Relaxed structures from a DFT study of these cases:
- the reaction Hhfac → hfac* + H* (by O-H scission; Hhfac = hexafluoroacetylacetone (enol)) on amorphous Al2O3 with 7.2 OH per nm²
- the reaction OH* + Hhfac → hfac* + H2O (Hhfac = hexafluoroacetylacetone (enol)) on amorphous Al2O3 with 7.2 OH per nm²
- hexafluoroacetylacetone (enol) adsorbed on amorphous Al2O3 with 7.2 OH per nm²

They can include metastable forms and reference structures, such as a clean host or a free molecule. Learned potentials proposed many of the starting structures, and made any amorphous part.

A slab (Al36C5F6H14O62), relaxed in r2SCAN+rVV10 with the first 52 atoms held:
123
Lattice="10.3634 0 0 -0.0736 10.699 0 0 0 32.5" pbc="T T F"
H 0.559 4.656 6
H 9.607 0.713 6.198
H 5.632 10.403 6.731
O 0.467 5.129 6.828
O 9.748 10.666 6.761
H 9.216 6.821 7.071
O 5.081 10.394 7.52
H 5.85 3.325 7.611
H 1.074 0.032 7.696
O 8.667 6.339 7.703
O 9.895 2.857 7.856
O 7.309 9.059 7.923
O 7.394 1.112 8.008
O 5.21 2.731 8.013
O 2.407 3.369 8.13
Al 9.449 4.684 8.081
Al 1.776 5.05 8.104
O 2.843 6.349 8.106
Al 8.641 10.293 8.097
O 1.708 0.529 8.281
Al 1.059 2.227 8.485
Al 5.694 1.061 8.626
O 7.882 4.029 8.639
O 9.609 8.793 8.656
Al 8.473 2.212 8.85
Al 5.698 9.097 8.78
Al 8.071 7.672 8.858
O 3.776 9.044 9.201
Al 3.864 3.176 9.336
O 0.419 4.942 9.326
O 9.387 0.712 9.424
Al 3.141 7.388 9.432
O 4.031 1.361 9.509
O 6.329 7.542 9.528
Al 2.936 10.63 9.5
O 5.972 10.427 9.972
Al 6.879 4.149 10.114
O 0.801 2.328 10.245
O 5.134 4.168 10.174
Al 10.305 8.272 10.16
O 1.593 7.613 10.329
O 9.011 7.104 10.36
O 7.605 2.534 10.503
O 2.728 4.054 10.619
Al 0.226 0.58 10.739
O 4.096 6.629 10.674
Al 0.954 4.024 10.782
O 1.936 10.629 10.955
O 7.274 5.504 11.122
Al 5.875 6.843 11.183
O 9.971 9.604 11.252
Al 4.009 4.947 11.604
Al 8.878 5.929 11.708
Al 5.972 10.149 11.706
O 10.028 4.533 11.935
Al 8.145 1.889 12.033
Al 1.959 7.276 12.098
O 9.831 1.383 12.168
O 6.356 8.415 12.155
O 2.438 5.646 12.547
O 7.247 0.461 12.62
O 5.22 5.966 12.622
O 4.422 10.524 12.55
O 4.56 3.534 12.734
O 0.225 7.491 12.742
Al 2.522 10.361 12.666
Al 10.021 9.178 12.923
O 2.742 8.516 13.08
O 7.676 3.116 13.169
O 2.329 1.415 13.267
O 8.641 5.987 13.499
O 0.876 10.228 13.505
Al 0.472 1.239 13.668
Al 3.488 2.596 13.772
Al 6.035 3.256 13.802
Al 9.576 4.345 13.822
Al 6.924 8.366 13.867
O 8.563 9.084 13.908
Al 4.936 0.105 14.255
O 0.3 2.925 14.289
Al 2.271 5.301 14.291
Al 5.122 6.03 14.335
Al 7.873 0.119 14.425
O 4.987 1.838 14.472
O 0.562 5.426 14.534
Al 10.013 6.906 14.464
O 6.275 9.855 14.634
O 9.404 0.918 14.739
H 1.189 3.267 14.652
O 2.666 3.714 14.777
O 6.013 4.611 14.916
O 3.475 6.514 14.853
O 6.439 7.058 14.87
Al 2.773 8.24 14.968
O 3.466 10.037 15.037
O 0.926 8.03 15.189
O 8.63 4.102 15.382
Al 7.544 5.565 15.512
O 7.341 1.492 15.627
Al 8.967 2.376 15.787
O 8.914 6.795 15.864
H 3.432 10.097 16.013
H 0.817 8.189 16.137
H 6.577 1.531 16.207
H 8.549 7.521 16.418
O 2.988 8.416 16.729
O 7.651 8.727 17.119
O 6.959 5.677 17.246
O 9.74 2.174 17.289
H 3.149 7.653 17.282
F 5.33 10.633 17.307
F 4.353 4.685 17.543
C 6.634 8.681 17.813
H 9.909 2.915 17.868
C 6.07 6.237 17.959
C 5.867 7.569 18.251
C 6.112 10.07 18.285
F 7.19 0.211 18.497
C 5.076 5.221 18.547
H 5.038 7.794 18.903
F 5.719 4.225 19.163
F 4.209 5.758 19.419
F 5.361 10.016 19.386

A slab (Al36H14O61), relaxed in r2SCAN+rVV10 with the first 52 atoms held:
111
Lattice="10.3634 0 0 -0.0736 10.699 0 0 0 32.5" pbc="T T F"
H 0.559 4.656 6
H 9.607 0.713 6.198
H 5.632 10.403 6.731
O 0.467 5.129 6.828
O 9.748 10.666 6.761
H 9.216 6.821 7.071
O 5.081 10.394 7.52
H 5.85 3.325 7.611
H 1.074 0.032 7.696
O 8.667 6.339 7.703
O 9.895 2.857 7.856
O 7.309 9.059 7.923
O 7.394 1.112 8.008
O 5.21 2.731 8.013
O 2.407 3.369 8.13
Al 9.449 4.684 8.081
Al 1.776 5.05 8.104
O 2.843 6.349 8.106
Al 8.641 10.293 8.097
O 1.708 0.529 8.281
Al 1.059 2.227 8.485
Al 5.694 1.061 8.626
O 7.882 4.029 8.639
O 9.609 8.793 8.656
Al 8.473 2.212 8.85
Al 5.698 9.097 8.78
Al 8.071 7.672 8.858
O 3.776 9.044 9.201
Al 3.864 3.176 9.336
O 0.419 4.942 9.326
O 9.387 0.712 9.424
Al 3.141 7.388 9.432
O 4.031 1.361 9.509
O 6.329 7.542 9.528
Al 2.936 10.63 9.5
O 5.972 10.427 9.972
Al 6.879 4.149 10.114
O 0.801 2.328 10.245
O 5.134 4.168 10.174
Al 10.305 8.272 10.16
O 1.593 7.613 10.329
O 9.011 7.104 10.36
O 7.605 2.534 10.503
O 2.728 4.054 10.619
Al 0.226 0.58 10.739
O 4.096 6.629 10.674
Al 0.954 4.024 10.782
O 1.936 10.629 10.955
O 7.274 5.504 11.122
Al 5.875 6.843 11.183
O 9.971 9.604 11.252
Al 4.009 4.947 11.604
Al 5.886 10.123 11.642
Al 8.892 5.933 11.7
O 10.055 4.546 11.953
Al 8.014 1.818 12.089
Al 1.988 7.267 12.083
O 9.744 1.33 12.21
O 6.371 8.449 12.192
O 4.387 10.534 12.501
O 6.89 0.552 12.576
O 2.476 5.649 12.569
O 5.234 5.972 12.621
O 0.266 7.421 12.663
Al 2.551 10.396 12.689
O 4.512 3.569 12.771
Al 10.094 9.123 12.897
O 2.733 8.533 13.063
O 7.63 3.124 13.179
O 2.307 1.427 13.322
O 8.612 5.927 13.51
O 0.877 10.225 13.533
Al 0.396 1.205 13.71
Al 3.491 2.587 13.832
Al 6.01 3.334 13.783
Al 9.673 4.36 13.809
Al 7.062 8.506 13.872
Al 5.342 0.233 14.045
O 8.813 8.618 13.961
O 0.302 2.914 14.342
Al 2.267 5.354 14.312
Al 5.128 6.141 14.325
O 5.069 1.911 14.497
O 0.547 5.511 14.534
Al 9.956 7.038 14.459
H 1.248 3.25 14.658
O 2.62 3.736 14.799
O 6.489 7.145 14.806
O 6.618 9.991 14.787
O 9.396 0.921 14.921
O 6.045 4.715 14.918
O 3.491 6.567 14.879
Al 2.845 8.334 14.934
O 3.882 9.987 14.908
Al 7.641 5.627 15.093
O 0.98 8.043 15.173
O 8.654 4.134 15.341
Al 8.043 10.652 15.653
Al 9.171 2.511 15.862
O 8.854 6.738 15.942
H 3.885 10.061 15.879
H 0.834 8.37 16.069
H 8.57 7.583 16.348
O 7.611 1.559 16.364
O 2.999 8.616 16.691
O 8.488 9.417 16.79
H 7.006 1.771 17.074
O 10.121 2.466 17.288
H 3.017 7.874 17.293
H 0.328 3.194 17.528
H 8.977 9.671 17.574

A slab (Al36C5F6H14O62), relaxed in r2SCAN+rVV10 with the first 52 atoms held:
123
Lattice="10.3634 0 0 -0.0736 10.699 0 0 0 32.5" pbc="T T F"
H 0.559 4.656 6
H 9.607 0.713 6.198
H 5.632 10.403 6.731
O 0.467 5.129 6.828
O 9.748 10.666 6.761
H 9.216 6.821 7.071
O 5.081 10.394 7.52
H 5.85 3.325 7.611
H 1.074 0.032 7.696
O 8.667 6.339 7.703
O 9.895 2.857 7.856
O 7.309 9.059 7.923
O 7.394 1.112 8.008
O 5.21 2.731 8.013
O 2.407 3.369 8.13
Al 9.449 4.684 8.081
Al 1.776 5.05 8.104
O 2.843 6.349 8.106
Al 8.641 10.293 8.097
O 1.708 0.529 8.281
Al 1.059 2.227 8.485
Al 5.694 1.061 8.626
O 7.882 4.029 8.639
O 9.609 8.793 8.656
Al 8.473 2.212 8.85
Al 5.698 9.097 8.78
Al 8.071 7.672 8.858
O 3.776 9.044 9.201
Al 3.864 3.176 9.336
O 0.419 4.942 9.326
O 9.387 0.712 9.424
Al 3.141 7.388 9.432
O 4.031 1.361 9.509
O 6.329 7.542 9.528
Al 2.936 10.63 9.5
O 5.972 10.427 9.972
Al 6.879 4.149 10.114
O 0.801 2.328 10.245
O 5.134 4.168 10.174
Al 10.305 8.272 10.16
O 1.593 7.613 10.329
O 9.011 7.104 10.36
O 7.605 2.534 10.503
O 2.728 4.054 10.619
Al 0.226 0.58 10.739
O 4.096 6.629 10.674
Al 0.954 4.024 10.782
O 1.936 10.629 10.955
O 7.274 5.504 11.122
Al 5.875 6.843 11.183
O 9.971 9.604 11.252
Al 4.009 4.947 11.604
Al 5.904 10.102 11.642
Al 8.879 5.95 11.714
O 10.054 4.557 11.95
Al 8.022 1.798 12.076
Al 1.989 7.273 12.086
O 9.755 1.325 12.22
O 6.382 8.425 12.201
O 4.399 10.531 12.489
O 6.917 0.525 12.568
O 2.474 5.65 12.565
O 5.236 5.968 12.622
O 0.275 7.457 12.677
Al 2.564 10.386 12.684
O 4.51 3.558 12.758
Al 10.091 9.148 12.903
O 2.756 8.529 13.058
O 7.639 3.064 13.207
O 2.314 1.434 13.31
O 8.633 5.991 13.511
O 0.899 10.23 13.523
Al 0.441 1.215 13.699
Al 3.498 2.587 13.83
Al 6.013 3.342 13.757
Al 9.677 4.432 13.795
Al 7.062 8.455 13.89
Al 5.334 0.22 14.038
O 8.808 8.721 14.006
Al 2.283 5.356 14.311
Al 5.156 6.121 14.332
O 0.273 2.921 14.365
O 5.081 1.906 14.497
O 0.569 5.525 14.538
Al 9.968 7.047 14.452
H 1.24 3.267 14.671
O 2.593 3.722 14.785
O 6.59 9.961 14.77
O 6.029 4.681 14.907
O 3.51 6.556 14.873
O 6.493 7.126 14.875
Al 2.861 8.324 14.93
O 3.853 10.013 14.896
O 9.48 0.887 14.966
O 1.006 8.059 15.171
O 8.662 4.161 15.28
Al 7.595 5.608 15.392
Al 8.081 10.567 15.567
Al 9.053 2.51 15.67
O 8.935 6.801 15.942
H 3.861 10.067 15.87
H 0.861 8.33 16.087
O 7.585 1.518 16.245
H 8.668 7.651 16.356
H 6.707 1.824 16.485
O 3.054 8.594 16.687
O 8.538 9.405 16.773
O 9.843 2.821 17.266
O 7.251 5.247 17.254
H 3.196 7.847 17.267
H 8.382 9.555 17.705
F 1.951 3.682 17.989
C 9.976 3.688 18.176
C 7.92 5.266 18.306
C 9.146 4.684 18.682
C 0.973 3.503 18.885
F 7.38 7.468 18.95
F 1.076 2.26 19.371
C 7.271 6.191 19.369
F 5.972 5.908 19.49
H 9.523 5.093 19.608
F 1.184 4.356 19.896
F 7.824 6.116 20.585

A slab (Al36C5F6H14O62), relaxed in r2SCAN+rVV10 with the first 52 atoms held:
123
Lattice="10.3634 0 0 -0.0736 10.699 0 0 0 32.5" pbc="T T F"
H 0.559 4.656 6
H 9.607 0.713 6.198
H 5.632 10.403 6.731
O 0.467 5.129 6.828
O 9.748 10.666 6.761
H 9.216 6.821 7.071
O 5.081 10.394 7.52
H 5.85 3.325 7.611
H 1.074 0.032 7.696
O 8.667 6.339 7.703
O 9.895 2.857 7.856
O 7.309 9.059 7.923
O 7.394 1.112 8.008
O 5.21 2.731 8.013
O 2.407 3.369 8.13
Al 9.449 4.684 8.081
Al 1.776 5.05 8.104
O 2.843 6.349 8.106
Al 8.641 10.293 8.097
O 1.708 0.529 8.281
Al 1.059 2.227 8.485
Al 5.694 1.061 8.626
O 7.882 4.029 8.639
O 9.609 8.793 8.656
Al 8.473 2.212 8.85
Al 5.698 9.097 8.78
Al 8.071 7.672 8.858
O 3.776 9.044 9.201
Al 3.864 3.176 9.336
O 0.419 4.942 9.326
O 9.387 0.712 9.424
Al 3.141 7.388 9.432
O 4.031 1.361 9.509
O 6.329 7.542 9.528
Al 2.936 10.63 9.5
O 5.972 10.427 9.972
Al 6.879 4.149 10.114
O 0.801 2.328 10.245
O 5.134 4.168 10.174
Al 10.305 8.272 10.16
O 1.593 7.613 10.329
O 9.011 7.104 10.36
O 7.605 2.534 10.503
O 2.728 4.054 10.619
Al 0.226 0.58 10.739
O 4.096 6.629 10.674
Al 0.954 4.024 10.782
O 1.936 10.629 10.955
O 7.274 5.504 11.122
Al 5.875 6.843 11.183
O 9.971 9.604 11.252
Al 4.009 4.947 11.604
Al 5.883 10.103 11.641
Al 8.884 5.94 11.716
O 10.069 4.559 11.952
Al 8.006 1.798 12.082
Al 1.999 7.285 12.079
O 9.73 1.304 12.216
O 6.366 8.433 12.205
O 4.384 10.553 12.49
O 6.882 0.531 12.58
O 2.481 5.656 12.565
O 5.239 5.969 12.62
O 0.301 7.463 12.676
Al 2.552 10.398 12.686
O 4.491 3.589 12.791
Al 10.101 9.153 12.903
O 2.768 8.537 13.057
O 7.611 3.064 13.205
O 2.294 1.454 13.304
O 8.651 5.983 13.506
O 0.899 10.246 13.526
Al 0.393 1.232 13.721
Al 3.514 2.549 13.795
Al 6.013 3.355 13.787
Al 9.697 4.412 13.817
Al 7.078 8.466 13.888
Al 5.363 0.227 14.028
O 8.821 8.668 13.972
Al 2.274 5.413 14.299
Al 5.171 6.137 14.327
O 0.171 2.894 14.375
Al 9.958 7.053 14.436
O 5.067 1.909 14.495
O 0.578 5.529 14.56
O 2.588 3.721 14.799
O 6.606 9.963 14.782
H 1.64 3.36 14.855
O 6.01 4.695 14.932
O 3.523 6.557 14.876
O 6.503 7.137 14.873
Al 2.868 8.343 14.924
O 3.875 10.014 14.896
O 9.466 0.826 15.008
O 1.023 8.052 15.164
O 8.644 4.189 15.295
Al 7.596 5.62 15.413
Al 9.102 2.527 15.613
Al 8.03 10.613 15.653
O 8.939 6.826 15.945
H 3.89 10.06 15.87
H 0.934 8.201 16.115
O 7.572 1.591 16.209
H 8.652 7.674 16.347
H 6.766 1.926 16.605
O 3.035 8.582 16.691
O 8.368 9.413 16.855
H 3.356 7.868 17.24
O 9.831 2.808 17.257
O 7.267 5.283 17.282
H 8.853 9.615 17.655
F 1.965 3.454 17.979
C 9.995 3.68 18.156
C 8 5.345 18.288
C 9.217 4.726 18.643
C 0.972 3.433 18.882
F 6.305 6.823 19.086
C 7.515 6.355 19.366
F 8.367 7.4 19.419
F 0.965 2.223 19.458
H 9.638 5.157 19.541
F 1.264 4.334 19.827
F 7.481 5.802 20.588
